Relaxed crystal structures

Rb2SrP4O12 (I-4), relaxed in HSE06:
{"group": "I-4", "cell": {"a": 7.679, "c": 10.404}, "sites": [["Rb", "4e", 0, 0, 0.1754], ["Sr", "2c", 0, 0.5, 0.25], ["P", "8g", 0.1617, 0.2082, 0.5275], ["O", "8g", 0.0418, 0.8102, 0.5648], ["O", "8g", 0.1345, 0.6902, 0.0518], ["O", "8g", 0.1833, 0.743, 0.3495]]}

K2SrP4O12 (I-4), relaxed in HSE06:
{"group": "I-4", "cell": {"a": 7.521, "c": 10.276}, "sites": [["K", "4e", 0, 0, 0.175], ["Sr", "2c", 0, 0.5, 0.25], ["P", "8g", 0.1615, 0.2143, 0.5312], ["O", "8g", 0.0475, 0.8056, 0.564], ["O", "8g", 0.1231, 0.6955, 0.0458], ["O", "8g", 0.1861, 0.748, 0.3418]]}

Na2SrP4O12 (C2), relaxed in HSE06:
{"group": "C2", "cell": {"a": 12.343, "b": 9.044, "c": 5.878, "beta": 115.57}, "sites": [["Na", "4c", 0.2275, 0.226, 0.6031], ["Sr", "2b", 0, 0.5537, 0.5], ["P", "4c", 0.1873, 0.0479, 0.103], ["P", "2a", 0, 0.2802, 0], ["P", "2a", 0, 0.8151, 0], ["O", "4c", 0.107, 0.1679, 0.1662], ["O", "4c", 0.0903, 0.9242, 0.9524], ["O", "4c", 0.2732, 0.9917, 0.3562], ["O", "4c", 0.2356, 0.1102, -0.0648], ["O", "4c", 0.0274, 0.3587, 0.8106], ["O", "4c", 0.063, 0.7335, 0.2414]]}

Li2SrP4O12 (C2), relaxed in HSE06:
{"group": "C2", "cell": {"a": 12.355, "b": 8.928, "c": 5.601, "beta": 118.34}, "sites": [["Li", "4c", 0.2336, 0.226, 0.6444], ["Sr", "2b", 0, 0.5397, 0.5], ["P", "4c", 0.1835, 0.0278, 0.0813], ["P", "2a", 0, 0.2582, 0], ["P", "2a", 0, 0.8009, 0], ["O", "4c", 0.113, 0.1451, 0.1796], ["O", "4c", 0.0757, 0.9107, 0.9077], ["O", "4c", 0.2765, 0.9515, 0.3318], ["O", "4c", 0.2246, 0.1007, -0.0972], ["O", "4c", 0.0244, 0.3376, 0.8006], ["O", "4c", 0.0841, 0.7168, 0.2498]]}

SrP2O6 (Fdd2), relaxed in HSE06:
{"group": "Fdd2", "cell": {"a": 14.079, "b": 17.874, "c": 4.314}, "sites": [["Sr", "8a", 0, 0, 0], ["P", "16b", 0.2019, 0.0413, 0.4081], ["O", "16b", 0.1059, 0.0244, 0.5361], ["O", "16b", 0.2221, 0.1158, 0.2775], ["O", "16b", 0.215, 0.9779, 0.1458]]}

SrCaP4O12 (C2), relaxed in HSE06:
{"group": "C2", "cell": {"a": 14.078, "b": 4.277, "c": 11.179, "beta": 129.01}, "sites": [["Sr", "2a", 0, 0, 0], ["Ca", "2b", 0, 0.734, 0.5], ["P", "4c", 0.2472, 0.4092, 0.0882], ["P", "4c", 0.3411, 0.6855, 0.5785], ["O", "4c", 0.1354, 0.5386, 0.0574], ["O", "4c", 0.3467, 0.2816, 0.2416], ["O", "4c", 0.1928, 0.1441, 0.9578], ["O", "4c", 0.4155, 0.8129, 0.537], ["O", "4c", 0.4028, 0.5416, 0.7308], ["O", "4c", 0.2541, 0.4331, 0.4457]]}

SrBeP4O12 (C2), relaxed in HSE06:
{"group": "C2", "cell": {"a": 11.92, "b": 9.587, "c": 5.323, "beta": 112.43}, "sites": [["Be", "2b", 0, 0.205, 0.5], ["Sr", "2b", 0, 0.5573, 0.5], ["P", "4c", 0.1592, 0.0376, 0.3556], ["P", "2a", 0, 0.2364, 0], ["P", "2a", 0, 0.8004, 0], ["O", "4c", 0.1148, 0.1386, 0.0933], ["O", "4c", 0.0822, 0.9025, 0.2378], ["O", "4c", 0.2896, 1.0105, 0.4418], ["O", "4c", 0.1148, 0.1058, 0.5541], ["O", "4c", 0.9928, 0.3126, 0.2406], ["O", "4c", 0.0741, 0.7213, -0.12]]}

SrBeP4O12 (C2), relaxed in HSE06:
{"group": "C2", "cell": {"a": 11.296, "b": 10.37, "c": 5.373, "beta": 110.55}, "sites": [["Be", "2b", 0, 0.173, 0.5], ["Sr", "2a", 0, 0.5045, 0], ["P", "4c", 0.1562, 0.003, 0.8772], ["P", "2a", 0, 0.1852, 0], ["P", "2a", 0, 0.7926, 0], ["O", "4c", 0.1194, 0.0948, 0.083], ["O", "4c", 0.0588, 0.889, 0.8392], ["O", "4c", 0.2881, 0.9607, 1.0011], ["O", "4c", 0.1196, 0.0783, 0.6237], ["O", "4c", 0.9897, 0.2619, 0.7549], ["O", "4c", 0.098, 0.7151, 0.2013]]}

SrBeP4O12 (C2), relaxed in HSE06:
{"group": "C2", "cell": {"a": 6.75, "b": 7.004, "c": 11.634, "beta": 104.66}, "sites": [["Sr", "2a", 0, 0.429, 0], ["Be", "2b", 0, 0.2163, 0.5], ["P", "4c", 0.1699, -0.0439, 0.3581], ["P", "4c", 0.3235, 0.2373, 0.208], ["O", "4c", 0.3222, 0.0632, 0.2957], ["O", "4c", 0.2965, 0.8431, 0.4572], ["O", "4c", 1.0199, 0.0895, 0.3877], ["O", "4c", 0.5515, 0.3167, 0.2548], ["O", "4c", 0.3061, 0.1626, 0.0844], ["O", "4c", 0.1671, 0.3825, 0.2126]]}

Li2SrP4O12 (C2), relaxed in HSE06:
{"group": "C2", "cell": {"a": 10.858, "b": 10.834, "c": 5.332, "beta": 124.62}, "sites": [["Li", "4c", 0.1636, 0.217, 0.6399], ["Sr", "2a", 0, 0.4749, 0], ["P", "4c", 0.2157, -0.0346, 0.1292], ["P", "2a", 0, 0.154, 0], ["P", "2a", 0, 0.7748, 0], ["O", "4c", 0.1342, 0.063, 0.2155], ["O", "4c", 0.0842, 0.8695, 0.9112], ["O", "4c", 0.3313, 0.9046, 0.42], ["O", "4c", 0.26, 0.0256, -0.0581], ["O", "4c", 0.028, 0.2255, 0.7988], ["O", "4c", 0.1147, 0.702, 0.27]]}

Li2SrP4O12 (C2), relaxed in PBEsol:
{"group": "C2", "cell": {"a": 10.781, "b": 10.437, "c": 5.101, "beta": 120.86}, "sites": [["Li", "4c", 0.1909, 0.217, 0.6806], ["Sr", "2a", 0, 0.4908, 0], ["P", "4c", 0.2159, -0.0096, 0.1564], ["P", "2a", 0, 0.1849, 0], ["P", "2a", 0, 0.7929, 0], ["O", "4c", 0.1236, 0.0891, 0.241], ["O", "4c", 0.0928, 0.8919, 0.9208], ["O", "4c", 0.3199, 0.9232, 0.445], ["O", "4c", 0.2689, 0.0593, -0.0249], ["O", "4c", 0.0527, 0.2597, 0.8262], ["O", "4c", 0.1025, 0.717, 0.2768]]}

Na2SrP4O12 (C2), relaxed in PBEsol:
{"group": "C2", "cell": {"a": 11.111, "b": 10.612, "c": 5.474, "beta": 122.1}, "sites": [["Na", "4c", 0.1819, 0.22, 0.6497], ["Sr", "2a", 0, 0.5001, 0], ["P", "4c", 0.2199, -0.0031, 0.1689], ["P", "2a", 0, 0.1921, 0], ["P", "2a", 0, 0.7996, 0], ["O", "4c", 0.125, 0.0985, 0.2206], ["O", "4c", 0.1001, 0.8962, 0.9535], ["O", "4c", 0.3192, 0.9407, 0.458], ["O", "4c", 0.2752, 0.0548, -0.0019], ["O", "4c", 0.0401, 0.2663, 0.8215], ["O", "4c", 0.0898, 0.724, 0.2683]]}

Li2SrP4O12 (P1), relaxed in HSE06:
{"group": "P1", "cell": {"a": 7.725, "b": 7.592, "c": 5.278, "alpha": 113.56, "beta": 113.78, "gamma": 89.82}, "sites": [["Li", "1a", 0.02, 0.42, 0.68], ["Li", "1a", 0.6645, 0.0552, 0.2992], ["Sr", "1a", 0.5537, 0.5268, 0.0566], ["P", "1a", 0.2599, 0.254, 0.1842], ["P", "1a", 0.8662, 0.7825, 0.9119], ["P", "1a", 0.8485, 0.1748, -0.0528], ["P", "1a", 0.2636, 0.8393, 0.037], ["O", "1a", 0.0629, 0.2503, 0.2244], ["O", "1a", 0.837, 0.9457, 0.7889], ["O", "1a", 0.2435, 1.0278, 0.9656], ["O", "1a", 0.0923, 0.8364, 0.138], ["O", "1a", 0.4228, 0.3171, 0.4906], ["O", "1a", 0.8171, 0.5946, 0.6357], ["O", "1a", 0.2506, 0.3632, 1.0003], ["O", "1a", 0.7613, 0.8092, 0.1036], ["O", "1a", 0.8341, 0.2441, 0.7152], ["O", "1a", 0.7156, 0.2232, 0.0952], ["O", "1a", 0.4553, 0.8784, 0.2989], ["O", "1a", 0.2212, 0.6567, 0.7557]]}
